Relaxed structures: Gd2ZnO4

In Gd2ZnO4, one Zn atom in 4 was replaced by Li, Al or Ag. All runs used one cell of 28 atoms, in which the atoms and the lattice relaxed.

Gd2ZnO4 (C2/m), spin-polarized, relaxed in PBEsol:
{"group": "C2/m", "cell": {"a": 13.407, "b": 3.584, "c": 9.763, "beta": 120.48}, "sites": [["Gd", "4i", 0.1134, 0, 0.4512], ["Gd", "4i", 0.1557, 0.5, 0.8133], ["O", "4i", 0.0467, 0.5, 0.2788], ["O", "4i", 0.0797, 0, 0.6544], ["O", "4i", 0.2039, 0.5, 0.07], ["O", "4i", 0.2441, 0.5, 0.6335], ["Zn", "4i", 0.1555, 0.5, 0.2155]]}

Gd2ZnO4 (C2/m), spin-polarized, relaxed in r2SCAN:
{"group": "C2/m", "cell": {"a": 13.507, "b": 3.605, "c": 9.823, "beta": 120.52}, "sites": [["Gd", "4i", 0.1136, 0, 0.4514], ["Gd", "4i", 0.1556, 0.5, 0.8133], ["O", "4i", 0.0475, 0.5, 0.2788], ["O", "4i", 0.0795, 0, 0.6546], ["O", "4i", 0.2035, 0.5, 0.0702], ["O", "4i", 0.2449, 0.5, 0.6344], ["Zn", "4i", 0.1543, 0.5, 0.2136]]}

Gd2ZnO4 (C2/m), spin-polarized, relaxed in HSE06:
{"group": "C2/m", "cell": {"a": 13.529, "b": 3.608, "c": 9.828, "beta": 120.45}, "sites": [["Gd", "4i", 0.1124, 0, 0.4503], ["Gd", "4i", 0.1556, 0.5, 0.8139], ["O", "4i", 0.0477, 0.5, 0.2799], ["O", "4i", 0.0801, 0, 0.6547], ["O", "4i", 0.204, 0.5, 0.0704], ["O", "4i", 0.2458, 0.5, 0.6351], ["Zn", "4i", 0.1565, 0.5, 0.2166]]}

Gd2ZnO4 (C2/m), spin-polarized, relaxed in HISS:
{"group": "C2/m", "cell": {"a": 13.495, "b": 3.596, "c": 9.808, "beta": 120.41}, "sites": [["Gd", "4i", 0.1128, 0, 0.4506], ["Gd", "4i", 0.1553, 0.5, 0.8141], ["O", "4i", 0.0483, 0.5, 0.2795], ["O", "4i", 0.0798, 0, 0.6546], ["O", "4i", 0.2042, 0.5, 0.0713], ["O", "4i", 0.2458, 0.5, 0.6352], ["Zn", "4i", 0.1565, 0.5, 0.2164]]}

Li substituting for Zn in Gd2ZnO4 (C2/m), 1 in 4, spin-polarized, relaxed in PBEsol:
28
Lattice="-6.6795 1.7961 0.0301 0.0015 7.1897 0.0053 -1.7063 -1.804 -8.3438" pbc="T T T"
O -6.007 1.763 -7.733
O -6.008 5.409 -7.724
Gd -4.735 -0.014 -6.756
Gd -4.748 3.591 -6.781
Zn -7.389 1.799 -6.519
Zn -7.388 5.371 -6.504
O -2.489 -0.027 -6.03
O -2.498 3.603 -6.042
O -4.518 1.786 -5.427
O -4.508 5.383 -5.401
O -6.819 3.589 -5.331
O -6.803 7.174 -5.262
Gd -2.434 1.792 -4.585
Gd -2.405 5.379 -4.563
Gd -5.96 1.772 -3.682
Gd -5.97 5.417 -3.67
O -1.595 0.063 -3.084
O -1.596 3.51 -3.108
O -3.875 1.814 -2.861
O -3.852 5.376 -2.869
O -5.887 3.597 -2.275
O -5.873 7.185 -2.33
Zn -1.017 1.778 -1.846
Li -0.955 5.467 -1.707
Gd -3.594 3.604 -1.527
Gd -3.65 7.179 -1.544
O -2.361 1.794 -0.569
O -2.446 5.394 -0.586

Li substituting for Zn in Gd2ZnO4 (C2/m), 1 in 4, spin-polarized, relaxed in r2SCAN:
28
Lattice="-6.7262 1.81 0.0311 0.0079 7.269 0.0196 -1.7236 -1.842 -8.3833" pbc="T T T"
O -6.055 1.757 -7.771
O -6.041 5.446 -7.729
Gd -4.768 -0.041 -6.768
Gd -4.792 3.605 -6.79
Zn -7.46 1.797 -6.584
Zn -7.447 5.387 -6.538
O -2.512 3.629 -6.084
O -2.498 -0.063 -6.05
O -4.541 1.786 -5.466
O -6.873 3.596 -5.384
O -4.538 5.405 -5.366
O -6.847 7.226 -5.269
Gd -2.451 1.789 -4.608
Gd -2.398 5.405 -4.576
Gd -5.998 1.789 -3.72
Gd -6.034 5.481 -3.645
O -1.589 0.06 -3.064
O -1.61 3.51 -3.15
O -3.911 1.823 -2.871
O -3.847 5.441 -2.835
O -5.933 3.629 -2.285
O -5.924 7.265 -2.317
Zn -1.018 1.767 -1.837
Li -0.955 5.676 -1.716
Gd -3.624 3.605 -1.531
Gd -3.699 7.287 -1.526
O -2.368 1.807 -0.559
O -2.456 5.457 -0.616

Li substituting for Zn in Gd2ZnO4 (C2/m), 1 in 4, spin-polarized, relaxed in HSE06:
28
Lattice="-6.7058 1.8167 0.0313 0.0192 7.3377 0.0388 -1.7278 -1.8842 -8.4027" pbc="T T T"
O -6.037 1.741 -7.787
O -6.013 5.46 -7.728
Gd -4.75 -0.086 -6.77
Gd -4.818 3.614 -6.745
Zn -7.446 1.753 -6.596
Zn -7.42 5.43 -6.519
O -2.524 3.643 -6.088
O -2.502 -0.11 -6.032
O -4.534 1.767 -5.489
O -6.851 3.577 -5.418
O -4.526 5.412 -5.323
O -6.839 7.244 -5.273
Gd -2.444 1.778 -4.63
Gd -2.4 5.412 -4.554
Gd -5.979 1.808 -3.742
Gd -6.001 5.533 -3.606
O -1.589 3.488 -3.18
O -1.564 0.075 -3.064
O -3.903 1.831 -2.886
O -3.749 5.495 -2.688
O -5.9 3.649 -2.307
O -5.906 7.342 -2.327
Zn -1.033 1.788 -1.874
Li -0.946 5.844 -1.788
Gd -3.642 3.578 -1.521
Gd -3.714 7.403 -1.502
O -2.411 5.502 -0.673
O -2.36 1.811 -0.546

Li substituting for Zn in Gd2ZnO4 (C2/m), 1 in 4, spin-polarized, relaxed in HISS:
28
Lattice="-6.6844 1.8103 0.0246 0.0192 7.3124 0.0284 -1.7274 -1.8658 -8.4032" pbc="T T T"
O -6.023 1.766 -7.796
O -6.01 5.436 -7.752
Gd -4.725 -0.074 -6.793
Gd -4.826 3.616 -6.712
Zn -7.429 1.682 -6.625
Zn -7.4 5.453 -6.529
O -2.515 3.64 -6.081
O -2.482 -0.095 -6.041
O -4.522 1.76 -5.493
O -6.814 3.608 -5.374
O -4.513 5.427 -5.354
O -6.835 7.238 -5.326
Gd -2.429 1.783 -4.641
Gd -2.416 5.411 -4.536
Gd -5.973 1.807 -3.762
Gd -5.968 5.5 -3.626
O -1.599 3.487 -3.159
O -1.583 0.062 -3.071
O -3.899 1.828 -2.897
O -3.775 5.472 -2.695
O -5.893 7.328 -2.362
O -5.899 3.625 -2.312
Zn -1.036 1.796 -1.877
Li -0.929 5.825 -1.836
Gd -3.638 3.568 -1.55
Gd -3.715 7.376 -1.539
O -2.357 1.798 -0.567
O -2.29 5.474 -0.596

Al substituting for Zn in Gd2ZnO4 (C2/m), 1 in 4, spin-polarized, relaxed in PBEsol:
28
Lattice="-6.6242 1.7947 -0.0456 0.036 7.3167 0.1004 -1.8275 -1.9564 -8.3922" pbc="T T T"
O -6.005 1.764 -7.834
O -6.05 5.311 -7.779
Zn -7.656 1.203 -7.118
Gd -4.823 -0.112 -6.839
Gd -4.802 3.545 -6.803
Zn -7.41 5.408 -6.544
O -2.558 -0.076 -6.054
O -2.566 3.517 -5.946
O -4.553 1.695 -5.519
O -4.565 5.375 -5.459
O -6.858 7.161 -5.452
O -6.784 3.692 -5.111
Gd -2.45 1.657 -4.671
Gd -2.528 5.393 -4.61
Gd -5.962 1.866 -3.826
Gd -5.99 5.413 -3.698
O -1.621 -0.314 -3.084
O -3.848 1.825 -2.94
O -1.563 4.07 -2.894
O -3.954 5.497 -2.813
O -5.884 3.581 -2.31
O -5.978 7.363 -2.227
Al -1.106 5.561 -1.954
Gd -3.56 3.622 -1.591
Gd -3.666 7.322 -1.519
Zn -0.543 1.483 -0.933
O -2.35 1.79 -0.618
O -2.186 5.556 -0.577

Al substituting for Zn in Gd2ZnO4 (C2/m), 1 in 4, spin-polarized, relaxed in r2SCAN:
28
Lattice="-6.6714 1.8037 -0.0577 0.0407 7.3693 0.1156 -1.8614 -1.988 -8.4592" pbc="T T T"
O -6.064 1.762 -7.898
O -6.109 5.318 -7.835
Zn -7.719 1.197 -7.186
Gd -4.875 -0.13 -6.899
Gd -4.834 3.552 -6.864
Zn -7.463 5.399 -6.581
O -2.58 -0.093 -6.108
O -2.589 3.522 -5.987
O -4.61 1.687 -5.56
O -4.606 5.396 -5.497
O -6.937 7.179 -5.533
O -6.856 3.723 -5.153
Gd -2.486 1.647 -4.712
Gd -2.555 5.416 -4.644
Gd -6.016 1.885 -3.849
Gd -6.04 5.442 -3.72
O -1.638 -0.339 -3.118
O -3.881 1.838 -2.961
O -1.575 4.114 -2.903
O -3.993 5.535 -2.827
O -5.945 3.603 -2.325
O -6.04 7.415 -2.243
Al -1.117 5.598 -1.971
Gd -3.585 3.645 -1.601
Gd -3.692 7.37 -1.52
Zn -0.543 1.509 -0.912
O -2.358 1.8 -0.624
O -2.181 5.6 -0.589

Ag substituting for Zn in Gd2ZnO4 (C2/m), 1 in 4, spin-polarized, relaxed in PBEsol:
28
Lattice="-6.7136 1.8056 0.0461 -0.0029 7.2122 -0.0052 -1.6903 -1.7964 -8.3992" pbc="T T T"
O -6.064 1.769 -7.785
O -6.066 5.456 -7.806
Gd -4.733 0.003 -6.818
Gd -4.807 3.616 -6.766
Zn -7.438 1.763 -6.573
Zn -7.443 5.468 -6.584
O -2.477 -0.004 -6.036
O -2.49 3.625 -6.044
O -4.514 1.801 -5.484
O -4.5 5.426 -5.475
O -6.809 3.621 -5.312
O -6.836 7.212 -5.293
Gd -2.432 1.812 -4.623
Gd -2.422 5.414 -4.576
Gd -5.964 1.815 -3.764
Gd -5.953 5.404 -3.77
O -1.599 0.104 -3.117
O -1.577 3.523 -3.109
O -3.889 1.827 -2.898
O -3.869 5.39 -2.884
O -5.798 7.216 -2.419
O -5.923 3.612 -2.313
Zn -1.005 1.822 -1.834
Ag -0.864 5.371 -1.568
Gd -3.632 7.219 -1.565
Gd -3.694 3.603 -1.536
O -2.361 1.809 -0.566
O -2.537 5.404 -0.498

Ag substituting for Zn in Gd2ZnO4 (C2/m), 1 in 4, spin-polarized, relaxed in r2SCAN:
28
Lattice="-6.7731 1.8177 0.0481 -0.005 7.2531 -0.0112 -1.7006 -1.7992 -8.4487" pbc="T T T"
O -6.131 5.494 -7.86
O -6.124 1.784 -7.828
Gd -4.766 0.01 -6.863
Gd -4.849 3.643 -6.806
Zn -7.513 1.771 -6.636
Zn -7.514 5.521 -6.641
O -2.482 0.004 -6.074
O -2.496 3.654 -6.083
O -4.545 1.817 -5.523
O -4.532 5.468 -5.518
O -6.866 3.652 -5.336
O -6.901 7.259 -5.341
Gd -2.453 1.829 -4.652
Gd -2.441 5.456 -4.607
Gd -6.016 1.833 -3.795
Gd -5.998 5.433 -3.805
O -1.599 0.102 -3.115
O -1.568 3.57 -3.087
O -3.925 1.842 -2.919
O -3.905 5.42 -2.907
O -5.866 7.259 -2.436
O -5.987 3.636 -2.322
Zn -1.008 1.83 -1.832
Ag -0.873 5.375 -1.576
Gd -3.67 7.264 -1.581
Gd -3.743 3.623 -1.545
O -2.377 1.819 -0.574
O -2.554 5.432 -0.507

Ag substituting for Zn in Gd2ZnO4 (C2/m), 1 in 4, spin-polarized, relaxed in HSE06:
28
Lattice="-6.7902 1.8291 0.0273 -0.0154 7.2602 -0.0354 -1.7202 -1.7704 -8.4613" pbc="T T T"
O -6.151 1.821 -7.858
O -6.154 5.525 -7.904
Gd -4.795 0.043 -6.895
Gd -4.863 3.678 -6.845
Zn -7.529 1.839 -6.642
Zn -7.519 5.548 -6.64
O -2.507 0.04 -6.098
O -2.513 3.688 -6.092
O -4.563 5.511 -5.561
O -4.585 1.852 -5.547
O -6.905 3.7 -5.392
O -6.947 7.299 -5.387
Gd -2.493 1.849 -4.68
Gd -2.469 5.508 -4.654
Gd -6.045 1.843 -3.809
Gd -6.004 5.45 -3.835
O -1.618 0.166 -3.169
O -1.559 3.626 -3.063
O -3.951 1.858 -2.934
O -3.92 5.431 -2.943
O -5.901 7.272 -2.473
O -6.015 3.658 -2.365
Zn -1.04 1.797 -1.877
Gd -3.778 3.635 -1.561
Ag -0.883 5.289 -1.593
Gd -3.692 7.279 -1.619
O -2.4 1.826 -0.594
O -2.561 5.432 -0.542

Ag substituting for Zn in Gd2ZnO4 (C2/m), 1 in 4, spin-polarized, relaxed in HISS:
28
Lattice="-6.7734 1.8205 0.0287 -0.0134 7.2333 -0.0327 -1.7156 -1.7673 -8.4455" pbc="T T T"
O -6.14 5.499 -7.88
O -6.137 1.811 -7.832
Gd -4.777 0.04 -6.881
Gd -4.845 3.661 -6.834
Zn -7.511 1.826 -6.632
Zn -7.496 5.517 -6.626
O -2.49 0.038 -6.088
O -2.496 3.672 -6.087
O -4.568 1.844 -5.534
O -4.547 5.487 -5.547
O -6.888 3.685 -5.38
O -6.924 7.268 -5.371
Gd -2.482 1.844 -4.666
Gd -2.458 5.484 -4.639
Gd -6.031 1.834 -3.803
Gd -5.99 5.43 -3.829
O -1.612 0.162 -3.156
O -1.552 3.62 -3.049
O -3.942 1.85 -2.928
O -3.912 5.409 -2.935
O -5.894 7.243 -2.459
O -6.01 3.643 -2.352
Zn -1.041 1.796 -1.874
Gd -3.775 3.62 -1.554
Ag -0.889 5.251 -1.602
Gd -3.686 7.251 -1.612
O -2.392 1.819 -0.598
O -2.548 5.406 -0.546
